Relaxed structures: amorphous Ga23Te77

A learned potential made each cell by melting and quenching, and DFT then relaxed it at 0 K.

A cell of the glass, with its volume free (Ga22Te75), relaxed in r2SCAN+rVV10:
97
Lattice="15.0488 0 0 0 15.0488 0 0 0 15.0488" pbc="T T T"
Ga 7.374 8.47 0.084
Ga 4.85 5.105 0.498
Te 7.528 10.998 0.699
Te 10.865 10.998 0.694
Te 8.196 0.355 0.772
Te 2.23 4.884 0.796
Te 14.013 3.114 1.172
Ga 13.833 13.191 1.152
Ga 8.184 2.985 1.28
Te 9.177 6.837 1.34
Te 5.226 7.589 1.438
Te 13.562 10.619 1.392
Te 1.777 9.242 1.704
Ga 11.929 1.716 1.836
Te 1.367 13.55 1.863
Te 5.298 14.362 2.148
Te 5.941 3.678 2.514
Ga 6.984 6.179 2.88
Te 13.169 6.84 3.022
Te 4.792 11.8 3.148
Te 10.056 2.932 3.23
Te 10.234 9.113 3.173
Te 12.71 14.581 3.231
Ga 8.944 0.429 3.409
Te 0.453 1.03 3.398
Ga 14.341 4.547 3.37
Te 7.576 10.399 3.383
Te 10.226 13.203 3.492
Te 1.926 5.182 3.72
Ga 1.542 7.869 3.88
Te 0.762 12.097 4.289
Te 10.048 6.847 4.999
Te 14.277 8.325 5.056
Te 7.241 0.913 5.309
Te 13.936 2.698 5.297
Te 7.348 6.626 5.398
Te 3.747 8.343 5.527
Te 0.735 14.467 5.74
Te 4.651 12.563 5.806
Te 7.281 13.285 6.129
Te 3.063 1.733 6.265
Te 11.369 0.594 6.683
Te 5.001 3.813 6.816
Te 1.116 5.651 6.8
Te 8.975 10.321 6.906
Te 9.825 2.872 7.042
Ga 0.942 3.083 7.009
Ga 3.659 6.087 7.144
Te 1.899 9.533 7.322
Te 11.762 4.794 7.529
Te 12.94 11.527 8.149
Te 1.483 12.384 8.357
Te 7.181 8.894 8.514
Ga 10.4 11.715 8.547
Te 9.791 14.374 8.618
Te 6.448 0.857 9.163
Te 3.967 14.765 9.198
Te 0.113 2.713 9.534
Ga 5.609 3.309 9.456
Te 4.61 6.774 9.456
Ga 3.301 8.968 9.493
Te 0.203 14.687 9.559
Ga 12.747 3.985 9.745
Te 5.059 10.956 9.72
Te 7.795 4.732 9.838
Te 12.37 8.511 9.904
Te 14.831 5.666 10.24
Ga 13.24 13.072 10.205
Ga 8.633 8.827 10.778
Te 11.318 14.717 10.894
Te 10.384 6.92 11.048
Te 2.72 12.226 10.999
Te 9.138 2.613 11.118
Te 9.708 11.235 11.064
Te 3.611 3.537 11.185
Te 1.519 9.203 11.428
Ga 3.493 0.937 11.517
Te 11.619 3.576 12.04
Ga 12.007 10.092 11.975
Te 7.438 13.27 12.189
Ga 5.876 11.147 12.369
Te 14.008 11.76 12.404
Te 1.196 0.185 12.528
Te 6.638 8.568 12.558
Te 14.756 4.645 12.839
Te 2.944 7.418 12.943
Te 5.717 0.328 12.998
Te 5.878 4.462 13.225
Te 10.825 8.846 13.931
Te 3.774 11.625 13.915
Te 12.614 13.928 13.918
Te 13.966 6.897 14.164
Te 8.558 4.699 14.367
Te 10.741 1.109 14.634
Ga 4.283 14.082 14.776
Te 2.361 0.804 15.042
Ga 1.356 7.317 15.045

A cell of the glass, with its volume free (Ga24Te79), relaxed in r2SCAN+rVV10:
103
Lattice="15.2988 0 0 0 15.2988 0 0 0 15.2988" pbc="T T T"
Te 14.619 0.986 0.048
Te 11.343 10.826 0.221
Te 4.419 7.063 0.423
Te 7.39 5.034 0.616
Te 0.84 8.829 0.675
Te 3.31 13.467 0.662
Te 7.669 12.695 0.79
Ga 3.876 11.029 1.05
Ga 1.937 6.396 1.126
Ga 8.848 1.119 1.398
Ga 9.831 4.695 1.42
Te 10.715 14.567 1.362
Te 13.678 5.483 1.613
Te 11.28 6.84 1.787
Te 6.318 0.803 1.924
Te 12.723 0.941 2.192
Te 6.196 10.522 2.192
Ga 6.862 3.27 2.506
Te 2.296 10.017 2.911
Te 13.459 9.555 3.147
Te 0.064 12.98 3.151
Te 2.471 1.04 3.347
Te 9.435 2.935 3.346
Te 4.715 8.117 3.308
Te 1.822 5.575 3.585
Te 7.763 7.369 3.846
Te 9.305 9.836 3.93
Te 5.065 4.501 3.974
Te 11.209 12.447 4.283
Te 14.421 5.982 4.375
Te 4.331 12.116 4.688
Ga 11.593 8.842 4.802
Ga 0.998 14.721 4.833
Ga 14.631 11.149 4.855
Te 11.032 6.295 5.031
Te 3.837 2.405 5.35
Te 14.191 3.275 5.262
Te 8.763 13.246 5.274
Te 6.407 1.141 5.898
Te 14.079 0.084 6.104
Te 4.185 7.977 6.216
Ga 6.806 7.581 6.302
Te 0.921 9.656 6.263
Te 9.464 0.383 6.404
Te 2.766 13.663 6.558
Ga 4.966 10.454 6.68
Te 12.766 12.079 6.702
Te 7.558 9.973 7.233
Te 12.472 9.201 7.285
Te 10.851 3.173 7.534
Te 10.179 7.218 7.595
Te 7.513 5.47 7.65
Ga 14.875 3.763 7.753
Ga 1.519 11.604 7.814
Te 1.95 4.774 8.023
Ga 6.13 1.073 8.506
Te 14.758 1.231 8.764
Te 10.639 14.588 8.785
Te 3.888 11.203 9.006
Te 3.487 1.462 9.103
Ga 12.08 1.542 9.14
Ga 10.974 5.176 9.192
Te 14.792 12.207 9.341
Te 6.733 13.894 9.276
Te 13.574 5.469 9.474
Te 1.175 8.16 9.653
Te 7.663 2.49 10.044
Te 4.068 8.551 9.979
Te 7.094 9.221 10.016
Ga 7.579 6.534 10.055
Ga 8.628 0.148 10.437
Ga 1.912 4.446 10.632
Te 2.697 14.538 10.614
Ga 0 10.127 10.956
Te 4.275 3.329 11.101
Te 9.754 5.913 11.33
Te 11.618 12.415 11.324
Ga 5.132 14.037 11.349
Te 0.361 2.488 11.507
Te 11.707 1.944 11.649
Ga 13.47 3.879 11.635
Te 5.548 5.979 11.656
Te 8.896 11.99 11.929
Te 1.321 6.544 12.095
Te 13.411 8.78 12.111
Te 5.522 11.794 12.616
Te 1.512 11.58 12.676
Te 6.316 8.427 12.994
Te 9.003 14.875 13.004
Ga 12.59 10.887 13.274
Te 5.763 0.466 13.354
Te 13.448 14.762 13.389
Te 12.653 5.417 13.688
Te 3.063 1.069 14.137
Te 8.895 2.337 14.166
Te 3.21 9.293 14.305
Te 14.666 12.291 14.318
Ga 9.019 11.07 14.423
Te 8.65 8.49 14.496
Te 1.253 4.616 14.557
Ga 5.549 13.437 14.677
Te 3.815 3.627 14.885
Te 11.459 3.23 15.055

A cell of the glass, with its volume free (Ga22Te75), relaxed in r2SCAN+rVV10:
97
Lattice="14.8981 0 0 0 14.8981 0 0 0 14.8981" pbc="T T T"
Te 9.197 4.749 0.113
Ga 12.481 13.499 0.064
Te 3.666 7.276 0.246
Ga 4.954 0.788 0.371
Te 14.653 8.623 0.419
Te 0.166 13.183 0.419
Ga 12.09 8.325 0.995
Te 8.23 13.243 1.028
Te 11.935 5.607 1.051
Te 0.769 4.428 1.287
Te 5.049 4.988 1.304
Te 2.593 1.233 1.407
Ga 9.463 10.994 1.459
Te 6.569 1.644 2.24
Te 9.794 1.656 2.168
Te 12.663 1.58 2.257
Ga 3.052 3.582 2.397
Te 5.976 9.067 2.446
Te 11.417 12.631 2.445
Te 3.802 12.824 2.579
Te 9.867 5.491 3.032
Te 14.091 6.01 3.212
Te 8.823 9.321 3.336
Ga 5.372 6.661 3.438
Te 1.735 9.353 3.422
Te 11.869 9.157 3.541
Ga 5.502 14.549 3.6
Ga 4.152 10.511 3.743
Ga 9.878 14.497 3.782
Te 13.966 3.264 4.332
Te 7.633 13.064 4.426
Te 0.526 11.687 4.478
Te 7.198 5.105 4.635
Te 3.1 6.717 4.748
Te 3.315 3.819 5.021
Te 11.699 6.76 5.038
Te 0.264 0.653 5.303
Te 4.039 0.704 5.502
Te 8.319 2.21 5.811
Te 13.118 13.755 5.894
Te 10.764 0.541 6.062
Te 4.164 10.816 6.343
Ga 14.145 10.734 6.549
Te 11.522 10.847 6.694
Ga 6.229 0.978 6.875
Te 0.257 4.343 6.856
Te 14.755 8.228 6.886
Te 6.236 9.145 6.916
Ga 7.567 5.822 7.126
Te 7.128 13.362 7.29
Ga 0.298 1.775 7.705
Te 12.557 4.829 7.774
Te 5.134 6.639 7.758
Te 9.254 7.593 7.852
Te 0.633 12.44 8.174
Te 8.105 3.6 8.615
Te 5.521 2.555 8.846
Te 12.995 1.284 9.043
Te 12.946 7.626 9.03
Te 2.052 8.252 9.103
Te 9.298 14.081 9.052
Te 2.262 1.213 9.297
Te 11.753 10.315 9.361
Ga 1.828 10.758 9.872
Ga 5.951 6.987 10.238
Te 4.282 11.633 10.185
Te 7.943 8.756 10.333
Te 0.368 5.009 10.419
Te 13.931 13.424 10.443
Te 8.163 12.253 10.845
Ga 13.505 3.107 10.934
Te 7.192 4.837 11.184
Te 4.628 14.604 11.328
Ga 0.959 0.236 11.393
Te 3.72 7.66 11.44
Te 11.047 3.739 11.581
Te 14.713 10.752 11.625
Te 10.731 0.241 11.74
Te 11.38 6.498 11.687
Ga 8.812 6.809 11.925
Te 2.278 3.928 12.191
Ga 4.465 10.071 12.287
Ga 6.984 13.905 12.455
Te 8.118 1.318 12.727
Te 14.797 7.122 12.923
Te 5.241 2.091 13.016
Te 6.949 9.929 13
Te 11.276 12.335 12.95
Te 14.717 2.04 13.116
Te 2.509 13.869 13.076
Ga 1.78 5.755 14.12
Ga 0.598 10.917 14.126
Te 12.087 1.201 14.266
Te 7.844 7.125 14.32
Te 10.564 9.776 14.283
Te 3.12 10.355 14.529
Te 5.733 13.076 14.69

A cell of the glass, with its volume free (Ga24Te79), relaxed in r2SCAN+rVV10:
103
Lattice="15.3945 0 0 0 15.3945 0 0 0 15.3945" pbc="T T T"
Te 4.571 9.853 0.062
Te 12.249 2.028 0.155
Te 12.369 5.945 0.174
Ga 4.763 12.31 0.993
Te 1.161 2.041 1.107
Te 4.121 3.729 1.205
Ga 10.143 2.975 1.34
Te 13.126 9.997 1.393
Te 0.844 6.513 1.485
Te 7.261 12.528 1.727
Te 10.126 6.998 1.865
Te 6.717 4.312 2.098
Te 9.499 0.593 2.417
Te 2.611 13.022 2.359
Te 13.73 14.009 2.365
Ga 13.134 1.216 2.534
Ga 1.524 10.56 2.457
Ga 12.154 8.299 3.033
Te 6.722 1.178 3.21
Te 15.008 2.892 3.214
Te 2.293 8.094 3.295
Te 10.453 4.385 3.502
Te 5.655 7.687 3.553
Te 8.211 8.703 3.565
Te 13.827 6.463 3.816
Te 3.764 1.195 3.866
Te 7.083 13.836 4.169
Te 11.165 1.693 4.42
Te 10.036 11.646 4.511
Te 15.384 10.845 4.732
Te 11.796 13.726 4.74
Te 2.821 5.133 4.85
Ga 0.065 8.13 4.932
Te 4.74 12.206 5.077
Te 11.622 9.505 5.36
Ga 5.199 6.049 5.577
Ga 3.561 14.501 5.563
Te 1.041 14.567 5.841
Ga 9.185 8.461 6.019
Ga 4.43 2.332 6.139
Te 2.517 10.496 6.056
Te 6.558 3.845 6.299
Te 12.987 4.134 6.714
Te 9.138 6.148 7.076
Te 2.37 3.721 7.212
Te 13.154 14.32 7.235
Te 5.3 0.144 7.366
Te 0.545 7.601 7.414
Te 7.945 10.094 7.637
Te 4.859 7.53 7.732
Ga 13.952 6.098 8.145
Te 8.998 15.105 8.337
Ga 7.473 7.615 8.499
Te 1.291 13.84 8.53
Ga 2.44 11.474 8.607
Ga 11.068 13.614 8.708
Ga 3.864 5.341 8.796
Te 10.883 11.016 8.916
Ga 12.761 3.164 9.133
Te 4.873 12.222 9.232
Te 13.964 0.793 9.44
Te 6.004 3.794 9.366
Te 11.927 7.308 9.572
Te 13.69 11.071 9.627
Ga 4.792 1.307 9.656
Te 1.648 9.491 10.141
Te 14.807 4.556 10.219
Te 2.399 1.989 10.302
Te 10.485 3.63 10.297
Te 8.269 6.881 10.899
Ga 8.522 14.999 10.857
Te 5.619 10.232 10.964
Te 12.002 14.687 10.995
Te 2.882 6.132 11.064
Ga 12.985 9.101 11.207
Te 5.933 15.112 11.449
Ga 13.151 6.026 11.624
Ga 13.778 12.801 11.647
Te 0.965 13.27 11.728
Te 4.537 4.149 12.093
Ga 1.426 0.406 12.207
Te 9.606 13.103 12.287
Te 3.248 10.029 12.379
Te 9.39 1.636 12.607
Te 6.122 6.8 12.591
Te 14.555 1.656 12.701
Te 14.706 7.847 12.847
Te 11.327 4.793 12.947
Te 11.169 9.662 13.035
Te 6.64 1.626 13.478
Te 12.951 11.997 13.985
Te 3.854 13.31 13.984
Te 3.255 0.652 14.143
Te 0.665 3.537 14.184
Te 10.539 15.043 14.337
Te 7.305 9.973 14.605
Ga 12.814 8.378 14.717
Te 7.888 7.313 14.854
Te 14.721 14.217 15.012
Te 8.232 3.883 15.177
Te 3.115 5.956 15.251
Te 1.187 10.197 15.288
Ga 1.546 12.783 15.284

A cell of the glass, with its volume free (Ga22Te75), relaxed in r2SCAN+rVV10:
97
Lattice="14.9749 0 0 0 14.9749 0 0 0 14.9749" pbc="T T T"
Te 5.38 8.176 0.067
Te 14.339 2.124 0.401
Te 14.842 5.772 0.404
Te 8.233 6.117 0.394
Ga 3.735 10.155 0.708
Te 8.94 12.554 0.854
Te 7.703 2.163 1.366
Te 4.027 4.537 1.47
Te 14.035 12.289 1.514
Te 11.769 9.09 1.554
Ga 3.724 1.979 1.706
Ga 6.593 4.482 1.814
Ga 10.228 7.06 2.017
Te 1.824 9.058 1.962
Te 5.179 11.911 2.095
Te 1.506 13.387 2.079
Te 10.905 14.89 2.492
Te 11.504 4.885 2.669
Te 5.869 0.98 3.074
Te 7.336 10.133 3.188
Te 1.761 1.465 3.387
Te 12.908 1.322 3.924
Te 4.486 6.845 4.166
Te 8.688 7.681 4.153
Te 14.214 7.674 4.242
Te 0.9 5.195 4.33
Te 9.479 2.995 4.392
Te 6.837 5.219 4.49
Te 3.773 11.199 4.578
Te 9.588 13.578 4.647
Ga 5.467 9.146 4.814
Ga 12.384 5.934 4.863
Ga 2.803 3.193 5.095
Te 5.449 2.705 5.309
Te 12.526 12.373 5.302
Te 0.325 11.519 5.589
Te 8.624 0.785 6.108
Ga 13.144 14.894 6.099
Te 10.41 6.982 6.37
Ga 14.842 9.047 6.448
Te 6.142 12.214 6.366
Te 12.888 3.872 6.509
Ga 10.19 4.271 6.546
Te 4.283 14.319 6.6
Ga 1.148 5.633 6.952
Te 2.224 8.075 7.184
Te 0.408 0.252 7.328
Te 6.045 9.572 7.352
Te 2.631 3.586 7.666
Te 9.421 11.071 7.756
Ga 11.516 12.616 7.785
Ga 0.582 12.733 7.987
Te 11.189 0.331 8.121
Te 8.31 3.73 8.214
Te 13.017 9.156 8.288
Te 13.846 5.78 8.354
Te 7.638 13.128 8.71
Te 5.377 0.418 8.866
Te 5.02 6.494 9.189
Te 13.412 11.75 9.379
Te 2.581 12.138 9.569
Te 9.461 5.464 10.027
Te 1.438 8.728 9.959
Te 7.555 7.822 10.107
Te 5.118 3.987 10.358
Te 3.127 14.694 10.448
Te 9.737 9.825 10.518
Te 12.588 14.966 10.608
Te 14.188 2.266 10.678
Te 8.711 1.545 10.953
Ga 3.785 8.111 10.98
Te 5.662 10.007 11.025
Te 1.444 5.13 11.465
Te 9.686 12.755 11.853
Te 12.319 3.941 11.992
Ga 8.583 3.899 12.064
Te 13.04 7.781 12.071
Te 6.214 4.616 12.779
Te 0.144 9.465 12.759
Te 0.42 13.964 12.801
Te 2.678 2.841 12.852
Ga 14.198 5.602 12.897
Ga 0.417 1.631 13.08
Te 12.019 11.677 13.068
Te 8.9 0.083 13.331
Te 3.33 6.818 13.278
Te 9.221 8.844 13.274
Ga 6.747 9.734 13.418
Te 3.353 11.482 13.476
Te 10.094 4.218 14.229
Te 6.506 12.234 14.328
Ga 13.277 13.651 14.401
Te 4.129 0.588 14.487
Te 11.939 0.92 14.593
Ga 2.354 13.654 14.579
Ga 1.16 7.882 14.706
Ga 10.384 10.567 14.9

A cell of the glass, with its volume free (Ga24Te79), relaxed in r2SCAN+rVV10:
103
Lattice="15.2603 0 0 0 15.2603 0 0 0 15.2603" pbc="T T T"
Te 9.254 4.862 0.112
Te 6.075 10.142 0.337
Ga 5.2 14.77 0.517
Ga 3.809 11.467 0.571
Te 0.894 0.143 0.667
Te 11.2 0.282 0.746
Te 3.407 1.469 0.658
Te 11.118 9.261 0.734
Te 1.799 9.762 0.843
Te 5.12 5.03 0.89
Te 7.531 0.398 1.655
Te 1.308 5.88 1.903
Te 14.816 2.201 1.975
Te 11.185 3.935 2.01
Te 4.142 13.298 2.354
Te 11.095 13.235 2.504
Ga 9.338 9.359 2.678
Te 7.194 11.074 2.73
Ga 2.441 8.102 2.765
Te 8.146 6.997 2.853
Ga 8.494 13.441 2.852
Te 3.213 4.129 3.157
Te 13.83 8.202 3.275
Te 4.88 7.979 3.601
Te 10.499 5.883 3.906
Te 11.974 0.407 4.506
Ga 0.341 1.988 4.47
Te 6.543 3.885 4.463
Te 4.723 1.695 4.609
Te 13.478 5.236 4.605
Te 10.501 10.673 4.671
Te 0.893 8.091 4.919
Te 14.531 12.124 4.855
Te 1.799 15.158 4.93
Ga 13.012 10.028 4.988
Te 3.465 11.24 5.145
Te 8.141 14.292 5.376
Te 1.592 4.154 5.545
Te 13.344 2.561 5.868
Ga 1.038 10.615 5.917
Te 8.626 3.145 6.129
Te 4.031 7.231 6.169
Te 7.231 10.153 6.355
Ga 10.529 14.737 6.505
Ga 3.359 2.533 6.722
Ga 4.724 9.653 6.845
Te 10.091 7.431 6.999
Ga 6.791 12.589 6.958
Te 4.242 13.267 7.039
Ga 13.55 6.299 7.058
Te 7.364 6.806 7.253
Te 13.278 8.943 7.485
Te 1.675 0.838 7.761
Te 11.907 12.811 7.899
Ga 7.279 4.299 8.038
Te 6.003 0.37 8.151
Te 11.35 5.35 8.259
Te 9.951 1.173 8.445
Te 0.695 9.897 8.416
Te 0.266 5.328 8.515
Te 4.672 3.994 8.62
Te 12.586 1.625 9.097
Te 9.844 11.316 9.079
Te 3.744 10.426 9.171
Te 7.614 13.538 9.276
Te 3.026 7.701 9.664
Te 7.383 8.676 9.919
Ga 12.786 14.42 9.948
Ga 5.261 1.86 10.109
Te 1.435 2.571 10.193
Te 8.369 4.489 10.522
Te 13.912 5.966 10.701
Te 15.186 13.999 10.664
Te 12.982 10.286 11.442
Te 3.256 0.887 11.526
Ga 10.812 11.626 11.545
Te 7.426 2.038 11.594
Ga 7.021 6.675 11.576
Te 4.384 6.313 11.709
Te 6.664 10.646 11.819
Te 10.958 14.239 11.884
Te 10.926 7.158 11.984
Te 0.454 7.627 12.171
Te 11.433 2.865 12.334
Te 1.656 10.732 12.262
Ga 14.645 12.081 12.334
Te 5.952 14.267 13.331
Te 13.743 1.828 13.423
Te 1.603 4.174 13.414
Te 8.966 10.988 13.352
Ga 3.61 2.571 13.544
Te 3.019 12.736 13.64
Ga 11.285 5.155 13.667
Ga 9.751 8.482 13.913
Ga 12.677 14.737 13.931
Te 6.073 3.39 14.017
Te 3.302 8.157 14.048
Te 7.524 7.113 14.133
Te 13.871 8.061 14.214
Te 8.72 15.033 14.489
Te 14.067 12.765 14.795
Ga 2.859 5.75 15.039
Te 13.409 5.488 15.169
